Relaxed point defects in MgHgTe2 (I-42d)

Each is one defect in a periodic cell, named by the atoms that it adds and removes. Nearby atoms may have rearranged, and its site needn't be the most stable one. Unless it was free, the lattice is the bulk crystal's, which may come from another functional.

One Te vacancy (Hg12Mg12Te23, charge +2), relaxed in r2SCAN+rVV10:
47
Lattice="3.2318 -9.6953 -6.5142 3.2318 9.6953 -6.5142 9.6953 -3.2318 6.5142" pbc="T T T"
Mg 6.465 -3.236 -9.856
Mg 6.093 3.626 -9.384
Hg 10.068 -0.425 -9.337
Te 4.815 -4.782 -8.221
Te 7.998 -1.722 -8.083
Te 4.833 1.582 -8.146
Hg 6.871 -6.051 -6.908
Mg 3.273 -3.189 -6.551
Mg 9.684 -3.273 -6.474
Mg 9.692 3.222 -6.496
Hg 12.883 -0.023 -6.449
Hg 6.514 0.068 -6.432
Hg 6.425 6.352 -6.448
Te 14.563 -4.802 -4.851
Te 4.785 -1.568 -4.918
Te 11.215 -1.601 -4.882
Te 4.784 4.763 -4.867
Te 8.11 -4.826 -4.784
Te 8.163 1.638 -4.849
Mg 9.741 -6.517 -3.295
Hg 12.804 -3.222 -3.259
Hg 6.425 -3.077 -3.263
Mg 3.208 0.023 -3.287
Mg 9.708 0.023 -3.214
Hg 6.527 3.247 -3.226
Te 11.253 -11.284 -1.691
Te 1.696 -1.628 -1.653
Te 4.874 1.534 -1.656
Te 8.106 -8.004 -1.61
Te 11.281 -4.924 -1.637
Te 4.92 -4.85 -1.618
Te 8.095 -1.556 -1.613
Te 11.354 1.589 -1.632
Te 8.1 4.928 -1.617
Mg 12.535 6.067 -0.451
Hg 9.663 -3.273 -0.015
Mg 6.509 0.029 0.006
Mg 12.912 -0.047 -0.023
Hg 9.724 3.242 -0.016
Te 11.385 -8.066 1.545
Te 8.029 -4.858 1.63
Te 11.345 -1.66 1.579
Te 4.873 -1.616 1.552
Te 8.085 1.617 1.605
Hg 9.709 -6.471 3.204
Mg 6.442 -3.221 3.197
Hg 9.733 -0.055 3.169

One Te vacancy (Hg12Mg12Te23, charge -2), relaxed in r2SCAN+rVV10:
47
Lattice="3.2318 -9.6953 -6.5142 3.2318 9.6953 -6.5142 9.6953 -3.2318 6.5142" pbc="T T T"
Mg 6.545 -3.21 -9.715
Mg 6.581 3.175 -9.613
Te 8.27 -1.601 -8.261
Te 5.024 -4.85 -8.06
Te 4.876 1.602 -8.079
Mg 3.31 -3.298 -6.567
Mg 9.558 -3.354 -6.51
Hg 6.554 -0.245 -6.549
Mg 3.283 3.238 -6.486
Hg 5.29 -7.66 -6.444
Te 7.946 -5.125 -5.081
Te 14.753 -4.729 -4.909
Te 11.225 -1.681 -4.927
Te 8.143 1.592 -4.933
Te 4.874 4.876 -4.897
Te 4.828 -1.695 -4.849
Hg 6.662 -3.393 -3.351
Hg 5.345 -8.411 -3.252
Mg 9.649 -6.437 -3.332
Hg 12.937 -3.215 -3.27
Mg 9.708 -0.006 -3.283
Mg 3.36 0.044 -3.247
Hg 6.463 3.158 -3.217
Te 11.344 -11.325 -1.703
Te 8.09 -8.072 -1.708
Te 11.341 -4.941 -1.658
Te 1.739 -1.611 -1.655
Te 8.118 4.947 -1.678
Te 8.115 -1.605 -1.642
Te 11.359 1.562 -1.646
Te 4.923 -4.839 -1.544
Te 4.822 1.634 -1.532
Mg 0.129 0.074 -0.151
Hg 9.658 -9.698 -0.054
Mg 6.584 -6.499 -0.011
Hg 9.78 -3.229 0.018
Mg 6.438 -0.041 -0.027
Hg 9.788 3.356 -0.034
Hg 3.46 -3.099 0.17
Te 8.085 1.676 1.535
Te 11.489 -8.22 1.63
Te 8.095 -4.847 1.67
Te 11.394 -1.582 1.676
Te 4.788 -1.312 1.807
Mg 6.42 -3.109 3.146
Hg 9.829 -6.517 3.247
Hg 9.749 0.227 3.298

One Mg vacancy (Hg12Mg11Te24, charge -2), relaxed in r2SCAN+rVV10:
47
Lattice="3.2318 -9.6953 -6.5142 3.2318 9.6953 -6.5142 9.6953 -3.2318 6.5142" pbc="T T T"
Mg 6.392 -3.182 -9.847
Te 4.848 -4.804 -8.184
Te 8.083 -1.671 -8.182
Te 4.842 1.666 -8.172
Mg 9.706 -3.226 -6.54
Hg 6.466 -0.005 -6.55
Hg 6.318 -6.53 -6.384
Te 4.612 -8.265 -5.066
Te 14.782 -4.671 -5.041
Te 8.118 -4.86 -4.91
Te 4.782 -1.62 -4.884
Te 11.278 -1.643 -4.874
Te 8.114 1.625 -4.875
Te 4.813 4.874 -4.91
Hg 6.37 -9.537 -3.353
Mg 3.296 -6.541 -3.348
Mg 9.69 -6.47 -3.259
Hg 13.029 -3.385 -3.338
Mg 9.724 0.004 -3.267
Hg 6.46 -3.245 -3.245
Mg 3.171 -0.064 -3.202
Hg 6.432 3.27 -3.217
Te 8.087 -8.051 -1.622
Te 4.824 -4.923 -1.638
Te 11.309 -4.894 -1.626
Te 8.088 -1.561 -1.625
Te 4.807 1.579 -1.615
Te 11.321 1.586 -1.635
Te 8.124 4.884 -1.61
Te 11.474 -11.547 -1.477
Te 1.476 -1.405 -1.481
Hg 9.77 -9.839 -0.126
Hg 3.178 -3.112 -0.119
Mg 6.479 -6.457 0.008
Mg 12.928 -6.507 -0.013
Mg 6.436 0.004 0
Mg 12.93 0.003 -0.011
Hg 9.702 -3.231 0.064
Hg 9.832 3.309 0.155
Te 11.343 -8.122 1.609
Te 8.041 1.624 1.616
Te 8.043 -4.873 1.674
Te 4.894 -1.611 1.655
Te 11.366 -1.59 1.662
Mg 6.519 -3.161 3.309
Hg 9.884 -6.41 3.351
Hg 9.534 -0.078 3.363

One interstitial Te atom (Hg12Mg12Te25, charge -2), loosely relaxed in r2SCAN+rVV10:
49
Lattice="3.2318 -9.6953 -6.5142 3.2318 9.6953 -6.5142 9.6953 -3.2318 6.5142" pbc="T T T"
Mg 6.363 -3.127 -9.84
Hg 9.838 -0.141 -9.73
Mg 6.53 3.132 -9.675
Te 8.044 -1.638 -8.132
Te 5.234 -5.005 -7.984
Te 4.716 1.895 -7.943
Mg 3.537 -3.425 -6.592
Mg 9.761 -3.145 -6.562
Hg 6.425 0.119 -6.586
Mg 9.676 3.208 -6.451
Hg 6.438 6.301 -6.515
Hg 13.022 -0.037 -6.369
Hg 6.826 -6.23 -6.146
Te 14.963 -4.411 -5.145
Te 4.857 -1.624 -4.948
Te 11.352 -1.676 -4.842
Te 8.125 1.579 -4.847
Te 4.802 4.824 -4.835
Te 5.1 -7.997 -4.745
Te 8.4 -4.554 -4.614
Mg 3.153 -0.079 -3.445
Hg 13.372 -3.116 -3.33
Mg 9.733 -0.061 -3.277
Hg 6.515 -3.017 -3.183
Hg 6.333 3.083 -3.234
Mg 9.625 -6.466 -3.038
Te 11.712 -5.118 -1.855
Te 11.258 1.638 -1.779
Te 11.368 -11.317 -1.666
Te 4.945 -4.896 -1.655
Te 1.704 -1.654 -1.68
Te 4.621 1.477 -1.734
Te 8.018 4.916 -1.737
Te 8.087 -8.111 -1.462
Te 8.276 -1.634 -1.493
Mg 6.168 -0.321 -0.304
Mg 0.46 0.331 -0.162
Hg 10.16 -3.592 -0.149
Hg 9.292 3.253 0.031
Mg 12.462 0.227 0.308
Te 6.861 1.711 1.305
Te 8.177 -4.917 1.523
Te 11.582 -8.137 1.616
Te 4.92 -1.848 1.654
Te 11.115 -1.781 1.67
Te 10.569 1.988 2.054
Hg 8.624 0.207 2.877
Hg 9.776 -6.6 3.176
Mg 6.644 -3.359 3.237

One interstitial Te atom (Hg12Mg12Te25, charge -1, atomic moments summing to 0.6 μB), loosely relaxed in r2SCAN+rVV10:
49
Lattice="3.2318 -9.6953 -6.5142 3.2318 9.6953 -6.5142 9.6953 -3.2318 6.5142" pbc="T T T"
Mg 6.491 -3.061 -9.813
Te 8.162 -1.568 -8.131
Te 4.893 1.752 -8.128
Te 5.735 -4.545 -7.4
Mg 3.377 -3.276 -6.695
Mg 9.725 -3.241 -6.559
Hg 6.468 0.024 -6.489
Hg 12.919 0.014 -6.489
Hg 6.366 6.325 -6.499
Hg 6.92 -6.847 -6.232
Te 14.834 -4.465 -4.972
Te 4.893 -8.129 -4.856
Te 4.731 -1.556 -4.923
Te 11.253 -1.59 -4.894
Te 8.145 1.671 -4.909
Te 8.336 -4.844 -4.759
Te 4.703 4.808 -4.842
Hg 6.422 -3.243 -3.411
Mg 3.06 -0.001 -3.388
Mg 9.94 -6.566 -3.292
Mg 3.267 -6.46 -3.334
Hg 13.013 -3.139 -3.285
Mg 9.718 0.07 -3.269
Hg 12.901 3.15 -3.339
Mg 9.63 6.345 -3.275
Hg 6.598 -9.699 -3.182
Hg 6.551 3.358 -3.237
Te 13.636 -7.528 -3.13
Te 4.793 1.512 -1.888
Te 8.055 -1.595 -1.784
Te 11.221 -11.39 -1.701
Te 8.191 -7.964 -1.655
Te 4.848 -4.889 -1.692
Te 11.388 -4.844 -1.677
Te 1.629 -1.644 -1.708
Te 11.273 1.641 -1.608
Te 8.163 4.818 -1.511
Mg 6.127 -0.304 -0.33
Hg 9.614 -3.32 -0.202
Mg 0.185 0.178 -0.222
Mg 6.471 -6.466 -0.078
Mg 12.86 0.018 -0.045
Hg 9.8 3.175 0.475
Te 7.515 1.421 1.228
Te 11.245 -1.675 1.448
Te 11.448 -8.057 1.516
Te 8.022 -4.868 1.569
Te 4.814 -1.75 1.604
Hg 9.186 -0.291 2.763

One interstitial Mg atom (Hg12Mg13Te24, charge +2), relaxed in r2SCAN+rVV10:
49
Lattice="3.2318 -9.6953 -6.5142 3.2318 9.6953 -6.5142 9.6953 -3.2318 6.5142" pbc="T T T"
Mg 6.485 -3.238 -9.783
Hg 9.657 -0.003 -9.762
Te 8.087 -1.685 -8.15
Te 4.901 1.624 -8.154
Te 4.88 -4.75 -8.104
Hg 6.433 -6.47 -6.471
Mg 3.223 -3.221 -6.488
Mg 9.716 -3.226 -6.543
Mg 16.143 -3.214 -6.489
Hg 6.536 -0.007 -6.529
Hg 12.89 0.003 -6.51
Mg 3.373 3.208 -6.531
Hg 6.475 6.467 -6.465
Te 4.793 -8.077 -4.871
Te 8.163 -4.851 -4.91
Te 14.605 -4.835 -4.85
Te 4.79 -1.558 -4.901
Te 11.271 -1.637 -4.899
Te 8.137 1.629 -4.901
Te 4.817 4.847 -4.875
Hg 6.261 -3.427 -3.464
Hg 12.939 -3.189 -3.261
Mg 9.701 -0.007 -3.34
Hg 6.471 3.213 -3.282
Mg 9.672 6.474 -3.262
Mg 3.265 -6.464 -3.224
Mg 9.666 -6.434 -3.219
Mg 3.241 -0.028 -3.198
Te 8.095 -8.057 -1.66
Te 11.342 -4.897 -1.651
Te 4.801 1.625 -1.653
Te 8.067 4.884 -1.659
Te 11.269 -11.387 -1.602
Te 4.851 -4.89 -1.579
Te 1.616 -1.56 -1.574
Te 8.049 -1.553 -1.632
Te 11.344 1.543 -1.628
Mg 6.493 -6.512 -0.037
Hg 9.663 -3.379 -0.026
Mg 6.313 0.012 -0.029
Mg 9.69 0.003 0.031
Hg 9.739 3.382 -0.021
Te 11.382 -8.13 1.618
Te 7.986 -4.871 1.64
Te 11.337 -1.591 1.626
Te 8.036 1.596 1.61
Te 4.876 -1.606 1.652
Hg 9.918 -6.286 3.066
Hg 9.686 0.023 3.49

One interstitial Hg atom (Hg13Mg12Te24, charge +2), relaxed in r2SCAN+rVV10:
49
Lattice="3.2318 -9.6953 -6.5142 3.2318 9.6953 -6.5142 9.6953 -3.2318 6.5142" pbc="T T T"
Mg 6.497 -3.248 -9.77
Hg 9.661 -0.01 -9.777
Mg 6.478 3.219 -9.711
Te 4.903 -4.773 -8.102
Te 8.086 -1.674 -8.147
Te 4.865 1.652 -8.108
Hg 6.447 -6.502 -6.475
Mg 3.235 -3.24 -6.514
Mg 9.711 -3.209 -6.531
Hg 6.537 0.009 -6.536
Hg 12.866 -0.011 -6.496
Mg 3.28 3.218 -6.503
Mg 9.712 3.162 -6.535
Hg 6.479 6.466 -6.453
Te 4.787 -8.07 -4.859
Te 8.162 -4.86 -4.92
Te 4.775 -1.555 -4.927
Te 11.262 -1.635 -4.865
Te 8.13 1.616 -4.874
Te 4.804 4.842 -4.886
Te 14.636 -4.815 -4.828
Hg 6.182 -3.494 -3.543
Hg 12.969 -3.171 -3.254
Mg 9.698 -0.003 -3.297
Hg 6.44 3.207 -3.289
Mg 9.666 6.488 -3.251
Mg 9.641 -6.426 -3.199
Mg 3.283 -0.032 -3.173
Te 11.364 -4.906 -1.668
Te 7.985 -1.663 -1.686
Te 11.4 1.66 -1.68
Te 8.037 4.9 -1.673
Te 11.261 -11.374 -1.598
Te 8.082 -8.066 -1.649
Te 4.845 -4.901 -1.567
Te 1.631 -1.547 -1.56
Te 4.848 1.599 -1.617
Hg 9.69 0.002 -0.154
Mg 12.911 -12.888 0.021
Hg 9.674 -3.443 -0.016
Mg 6.404 0.007 0.004
Hg 9.723 3.474 -0.001
Te 11.399 -8.146 1.604
Te 4.89 -1.596 1.643
Te 7.965 -4.882 1.655
Te 11.322 -1.645 1.669
Te 8.058 1.647 1.651
Hg 10.007 -6.218 2.994
Hg 9.688 0.024 3.48

Te in place of one Mg atom (Hg12Mg11Te25, charge +2), relaxed in r2SCAN+rVV10:
48
Lattice="3.2318 -9.6953 -6.5142 3.2318 9.6953 -6.5142 9.6953 -3.2318 6.5142" pbc="T T T"
Mg 6.499 -3.227 -9.788
Mg 6.405 3.211 -9.797
Hg 9.744 -0.169 -9.658
Te 4.847 -4.764 -8.168
Te 8.02 -1.673 -8.096
Te 4.88 1.657 -8.112
Hg 6.583 -6.355 -6.657
Mg 9.661 -3.27 -6.529
Mg 3.242 3.22 -6.516
Hg 6.442 -0.002 -6.416
Hg 12.761 0.168 -6.38
Hg 6.613 6.273 -6.381
Te 8.092 -4.828 -4.863
Te 4.767 -1.631 -4.86
Te 11.212 -1.629 -4.911
Te 8.136 1.633 -4.888
Te 4.79 4.814 -4.864
Te 4.959 -8.035 -4.849
Te 14.405 -4.893 -4.799
Mg 9.691 -6.456 -3.306
Mg 9.679 0.004 -3.27
Mg 3.25 0.058 -3.286
Hg 6.492 3.22 -3.252
Hg 12.86 3.21 -3.3
Hg 6.457 -3.183 -3.226
Hg 12.802 -3.073 -3.117
Te 11.199 -11.155 -1.668
Te 8.048 -8 -1.689
Te 4.856 -4.943 -1.702
Te 1.784 -1.735 -1.667
Te 11.286 -4.92 -1.648
Te 8.093 -1.566 -1.632
Te 11.329 1.545 -1.64
Te 4.875 1.556 -1.64
Te 8.075 4.918 -1.65
Hg 9.614 3.148 -0.13
Mg 6.448 -6.464 -0.02
Mg 12.927 -6.44 -0.021
Hg 9.687 -3.248 -0.031
Mg 6.49 -0.006 -0.017
Te 12.917 6.443 -0.026
Te 11.369 -8.049 1.622
Te 8.036 -4.848 1.606
Te 4.928 -1.616 1.62
Te 11.349 -1.637 1.595
Te 8.033 1.611 1.623
Mg 6.482 -3.257 3.238
Hg 9.795 0.053 3.175

Te in place of one Mg atom (Hg12Mg11Te25, charge +1, atomic moments summing to 0.6 μB), loosely relaxed in r2SCAN+rVV10:
48
Lattice="3.2318 -9.6953 -6.5142 3.2318 9.6953 -6.5142 9.6953 -3.2318 6.5142" pbc="T T T"
Mg 6.541 -3.22 -9.759
Te 4.909 -4.762 -8.129
Te 8.093 -1.631 -8.132
Te 4.908 1.701 -8.106
Mg 9.699 -3.239 -6.552
Hg 6.488 -6.456 -6.472
Mg 3.254 -3.204 -6.543
Hg 6.469 -0.022 -6.461
Hg 12.774 0.198 -6.394
Hg 6.658 6.266 -6.374
Te 4.778 -8.128 -4.978
Te 8.136 -4.812 -4.888
Te 4.798 -1.62 -4.869
Te 11.226 -1.598 -4.899
Te 8.132 1.637 -4.888
Te 4.801 4.817 -4.869
Te 14.341 -4.961 -4.689
Hg 6.406 -9.665 -3.292
Mg 3.26 -6.505 -3.307
Mg 9.703 -6.428 -3.279
Mg 9.694 0.036 -3.257
Mg 3.282 0.075 -3.286
Hg 6.5 -3.19 -3.242
Hg 6.488 3.222 -3.229
Hg 12.822 -3.036 -3.098
Te 11.149 -11.089 -1.725
Te 8.043 -7.983 -1.689
Te 4.905 -4.945 -1.692
Te 1.886 -1.758 -1.687
Te 11.294 -4.884 -1.615
Te 8.114 -1.556 -1.626
Te 4.864 1.587 -1.609
Te 11.334 1.591 -1.632
Te 8.11 4.907 -1.634
Te 12.51 6.058 -0.396
Mg 6.481 -6.458 0.009
Hg 9.665 -3.245 0.025
Mg 6.444 -0.044 -0.03
Mg 12.926 0.007 -0.007
Hg 9.588 3.121 -0.031
Te 11.412 -8.074 1.609
Te 11.353 -1.613 1.614
Te 7.972 1.562 1.643
Te 8.057 -4.869 1.666
Te 4.898 -1.605 1.651
Hg 9.754 -6.482 3.249
Mg 6.476 -3.228 3.24
Hg 9.819 0.106 3.214

Mg in place of one Te atom (Hg12Mg13Te23, charge +2), relaxed in r2SCAN+rVV10:
48
Lattice="3.2318 -9.6953 -6.5142 3.2318 9.6953 -6.5142 9.6953 -3.2318 6.5142" pbc="T T T"
Mg 6.446 -3.289 -9.541
Mg 6.103 3.622 -9.492
Te 8.192 -1.42 -8.42
Te 4.842 1.639 -8.153
Te 5.109 -5.042 -7.778
Mg 9.547 -3.145 -6.658
Mg 3.345 -3.299 -6.557
Hg 6.538 -0.088 -6.595
Hg 12.761 -0.147 -6.56
Mg 9.648 3.257 -6.518
Hg 6.447 6.29 -6.452
Hg 6.32 -6.976 -5.557
Te 8.097 -4.829 -4.908
Te 4.838 -1.603 -4.934
Te 11.122 -1.637 -4.895
Te 8.108 1.599 -4.909
Te 4.703 4.848 -4.824
Te 14.555 -4.908 -4.716
Hg 6.395 -9.086 -3.573
Hg 12.586 3.03 -3.564
Hg 6.612 3.384 -3.392
Hg 12.824 -3.155 -3.276
Hg 6.582 -3.076 -3.304
Mg 3.38 0.092 -3.32
Mg 9.724 -6.343 -3.236
Mg 9.705 0.076 -3.218
Mg 9.646 6.52 -3.182
Te 11.322 -11.269 -1.674
Te 4.905 -4.812 -1.693
Te 8.09 -7.939 -1.628
Te 11.403 -4.905 -1.582
Te 8.231 -1.606 -1.6
Te 1.661 -1.543 -1.645
Te 8.072 4.916 -1.558
Te 4.918 1.599 -1.53
Te 11.296 1.631 -1.54
Mg 12.391 5.996 -0.371
Mg 6.625 -0.04 -0.04
Mg 12.922 -0.048 -0.001
Mg 3.161 0.074 0.04
Hg 9.866 -3.237 0.063
Hg 9.61 3.23 0.152
Te 11.271 -8.083 1.487
Te 7.949 -4.712 1.587
Te 4.863 -1.564 1.595
Te 11.367 -1.552 1.717
Te 8.022 1.58 1.751
Hg 9.899 0.254 3.383

Mg in place of one Te atom (Hg12Mg13Te23, charge +4), relaxed in r2SCAN+rVV10:
48
Lattice="3.2318 -9.6953 -6.5142 3.2318 9.6953 -6.5142 9.6953 -3.2318 6.5142" pbc="T T T"
Mg 6.413 -3.191 -9.802
Mg 6.107 3.645 -9.392
Hg 9.979 -0.29 -9.064
Te 4.802 -4.808 -8.211
Te 4.848 1.604 -8.171
Te 7.944 -1.725 -8.008
Hg 6.866 -5.968 -6.86
Mg 3.284 -3.181 -6.563
Mg 3.265 3.167 -6.546
Mg 9.662 3.248 -6.46
Mg 9.629 -3.222 -6.373
Hg 12.901 -0.051 -6.383
Hg 6.451 0.12 -6.416
Hg 6.438 6.178 -6.445
Te 4.777 -1.568 -4.925
Te 14.573 -4.696 -4.769
Te 11.173 -1.536 -4.825
Te 8.16 1.616 -4.816
Te 4.72 4.785 -4.804
Te 8.086 -4.822 -4.72
Hg 12.594 2.982 -3.582
Mg 3.174 0.034 -3.395
Hg 6.778 3.529 -3.412
Mg 9.741 -6.506 -3.283
Hg 6.436 -3.002 -3.268
Hg 12.726 -3.16 -3.213
Mg 9.634 6.488 -3.189
Mg 9.701 0.062 -3.106
Te 11.232 -11.234 -1.686
Te 1.624 -1.651 -1.679
Te 11.289 -4.934 -1.632
Te 4.949 -4.827 -1.64
Te 8.111 -1.584 -1.58
Te 4.858 1.517 -1.612
Te 8.164 -7.937 -1.513
Te 11.341 1.633 -1.525
Te 8.089 4.97 -1.474
Mg 12.351 5.988 -0.535
Mg 3.29 -0.172 -0.138
Hg 9.723 -3.294 -0.029
Mg 6.62 0.006 0.061
Hg 9.778 3.309 0.127
Te 11.325 -1.616 1.549
Te 11.388 -8.025 1.554
Te 7.952 -4.738 1.629
Te 8.102 1.651 1.637
Te 4.782 -1.539 1.672
Hg 9.73 -0.047 3.165

Mg in place of one Te atom (Hg12Mg13Te23, charge -2), relaxed in r2SCAN+rVV10:
48
Lattice="3.2318 -9.6953 -6.5142 3.2318 9.6953 -6.5142 9.6953 -3.2318 6.5142" pbc="T T T"
Hg 8.241 0.895 -9.858
Mg 6.506 -3.155 -9.759
Te 4.974 -4.807 -8.2
Te 8.207 -1.728 -8.132
Te 4.871 1.644 -8.126
Hg 6.457 -0.214 -6.567
Mg 3.263 3.24 -6.504
Mg 9.546 -3.406 -6.406
Mg 3.54 -9.343 -6.288
Hg 4.843 -6.504 -5.58
Te 7.931 -5.205 -5.041
Te 14.73 -4.67 -4.905
Te 4.778 -1.753 -4.864
Te 11.218 -1.682 -4.928
Te 8.093 1.575 -4.922
Te 4.85 4.912 -4.915
Hg 6.581 -3.447 -3.351
Mg 9.598 -6.527 -3.256
Hg 12.902 -3.221 -3.252
Mg 3.318 -0.019 -3.251
Mg 9.728 0.006 -3.292
Hg 6.543 3.309 -3.284
Mg 3.362 -6.437 -3.206
Te 7.89 -8.129 -1.77
Te 11.321 -4.988 -1.661
Te 8.181 -1.69 -1.724
Te 11.414 -11.329 -1.555
Te 1.598 -1.452 -1.554
Te 4.899 1.554 -1.59
Te 11.331 1.581 -1.627
Te 8.122 4.969 -1.604
Te 4.859 -4.815 -1.51
Hg 9.566 -9.633 -0.126
Mg 12.95 -6.613 -0.057
Mg 6.619 -0.08 -0.129
Mg 6.513 -6.504 -0.014
Hg 9.791 -3.289 0.024
Hg 9.81 3.336 0.042
Hg 3.365 -3.024 0.085
Mg 3.219 0.761 0.58
Te 11.294 -8.156 1.64
Te 7.994 -4.806 1.649
Te 8.064 1.652 1.561
Te 11.397 -1.615 1.657
Te 4.925 -1.32 1.731
Hg 9.785 -6.395 3.269
Mg 6.498 -3.096 3.289
Hg 9.709 0.122 3.287

Mg in place of one Te atom (Hg12Mg13Te23, charge +1, atomic moments summing to 0.6 μB), relaxed in r2SCAN+rVV10:
48
Lattice="3.2318 -9.6953 -6.5142 3.2318 9.6953 -6.5142 9.6953 -3.2318 6.5142" pbc="T T T"
Mg 6.538 3.159 -9.663
Mg 6.538 -3.219 -9.597
Te 8.252 -1.462 -8.354
Te 4.884 1.607 -8.11
Te 4.969 -4.89 -7.981
Mg 9.555 -3.164 -6.594
Hg 6.512 -0.225 -6.586
Mg 3.276 -3.279 -6.502
Hg 12.763 0.011 -6.513
Mg 3.294 3.221 -6.522
Hg 6.6 6.359 -6.333
Hg 6.264 -6.717 -6.088
Te 8.119 -4.867 -4.891
Te 4.824 -1.664 -4.858
Te 11.182 -1.641 -4.88
Te 8.137 1.554 -4.946
Te 4.779 4.845 -4.821
Te 14.586 -4.867 -4.746
Hg 5.523 -8.364 -3.495
Hg 12.776 2.957 -3.474
Hg 6.678 3.327 -3.392
Mg 3.333 0.058 -3.301
Mg 9.677 -6.441 -3.198
Hg 6.537 -3.23 -3.237
Hg 12.851 -3.158 -3.213
Mg 9.698 0.033 -3.225
Te 11.277 -11.235 -1.679
Te 8.001 -8.049 -1.713
Te 4.897 -4.885 -1.59
Te 11.356 -4.932 -1.59
Te 8.169 -1.618 -1.598
Te 4.975 1.548 -1.606
Te 8.089 4.947 -1.581
Te 1.714 -1.517 -1.548
Te 11.298 1.595 -1.541
Mg 12.386 6.032 -0.424
Mg 6.553 -6.476 0.023
Hg 9.794 -3.257 0.039
Mg 6.567 -0.098 0.023
Hg 9.645 3.27 0.117
Mg 3.113 0.229 0.17
Te 11.439 -8.217 1.617
Te 11.403 -1.58 1.647
Te 8.043 -4.782 1.697
Te 4.748 -1.402 1.741
Te 8.024 1.607 1.681
Mg 6.394 -3.128 3.272
Hg 9.831 0.132 3.261

Mg in place of one Te atom (Hg12Mg13Te23, charge -1, atomic moments summing to 0.4 μB), relaxed in r2SCAN+rVV10:
48
Lattice="3.2318 -9.6953 -6.5142 3.2318 9.6953 -6.5142 9.6953 -3.2318 6.5142" pbc="T T T"
Mg 6.531 -3.15 -9.671
Te 8.235 -1.6 -8.156
Te 4.945 1.665 -8.132
Te 5.012 -4.822 -8.048
Mg 3.289 -3.258 -6.56
Hg 6.462 -0.194 -6.526
Mg 3.299 3.235 -6.516
Mg 9.529 -3.308 -6.381
Hg 4.343 -7.1 -6.049
Te 7.911 -5.128 -5.059
Te 11.248 -1.616 -4.893
Te 8.103 1.595 -4.881
Te 4.815 4.888 -4.852
Te 14.657 -4.742 -4.832
Te 4.797 -1.681 -4.811
Hg 6.671 -3.353 -3.352
Hg 5.524 -8.686 -3.324
Mg 3.486 -6.609 -3.27
Mg 9.603 -6.383 -3.27
Hg 6.578 3.32 -3.265
Hg 12.895 -3.148 -3.191
Mg 9.741 0.045 -3.244
Mg 3.345 0.067 -3.228
Te 11.269 -11.252 -1.736
Te 8.156 -1.602 -1.658
Te 8.073 -8.035 -1.641
Te 4.935 -4.892 -1.607
Te 11.317 -4.9 -1.619
Te 11.354 1.616 -1.589
Te 8.085 4.981 -1.556
Te 1.695 -1.513 -1.549
Te 4.819 1.647 -1.488
Mg 6.538 -0.026 -0.075
Hg 9.679 -9.602 0.012
Mg 6.546 -6.481 0.04
Hg 3.409 -3.275 0.096
Hg 9.774 -3.197 0.054
Hg 9.74 3.301 0.056
Mg 3.05 0.464 0.382
Te 8.017 1.676 1.61
Te 11.496 -8.148 1.69
Te 8.027 -4.773 1.674
Te 11.409 -1.558 1.68
Te 4.814 -1.39 1.691
Hg 9.758 -6.496 3.188
Mg 6.388 -3.148 3.24
Hg 9.787 0.243 3.268
Mg 9.577 -3.174 6.386

Hg in place of one Te atom (Hg13Mg12Te23, charge +2), relaxed in r2SCAN+rVV10:
48
Lattice="3.2318 -9.6953 -6.5142 3.2318 9.6953 -6.5142 9.6953 -3.2318 6.5142" pbc="T T T"
Mg 6.445 -3.251 -9.85
Mg 6.185 3.512 -9.499
Hg 10.026 -0.401 -9.399
Te 4.803 -4.811 -8.211
Te 4.836 1.569 -8.17
Te 7.986 -1.718 -8.109
Hg 6.813 -6.117 -6.865
Mg 9.659 -3.276 -6.485
Mg 3.264 -3.21 -6.545
Hg 12.869 -0.059 -6.457
Mg 9.684 3.22 -6.511
Hg 6.418 6.378 -6.487
Hg 6.501 0.069 -6.435
Hg 5.345 -8.526 -5.329
Te 14.599 -4.789 -4.873
Te 4.8 -1.592 -4.922
Te 11.2 -1.628 -4.88
Te 8.156 1.631 -4.854
Te 4.79 4.786 -4.883
Te 8.095 -4.847 -4.788
Mg 9.743 -6.523 -3.296
Hg 12.815 -3.263 -3.274
Mg 3.23 -0.004 -3.283
Hg 6.543 3.289 -3.252
Hg 6.432 -3.085 -3.24
Mg 9.707 0.017 -3.221
Te 1.667 -1.638 -1.677
Te 4.897 1.533 -1.666
Te 11.295 -11.31 -1.636
Te 8.095 -8.019 -1.628
Te 4.902 -4.873 -1.642
Te 11.282 -4.932 -1.635
Te 8.109 -1.566 -1.611
Te 11.352 1.574 -1.63
Te 8.1 4.928 -1.598
Mg 12.799 6.288 -0.219
Hg 9.698 -3.258 -0.001
Mg 6.525 0.022 0.005
Mg 12.934 -0.049 -0.03
Hg 9.762 3.259 -0.03
Te 11.378 -8.095 1.539
Te 8.032 -4.858 1.609
Te 4.92 -1.657 1.562
Te 11.372 -1.649 1.595
Te 8.105 1.632 1.592
Hg 9.67 -6.496 3.184
Hg 9.694 -0.071 3.164
Mg 6.491 -3.247 3.252
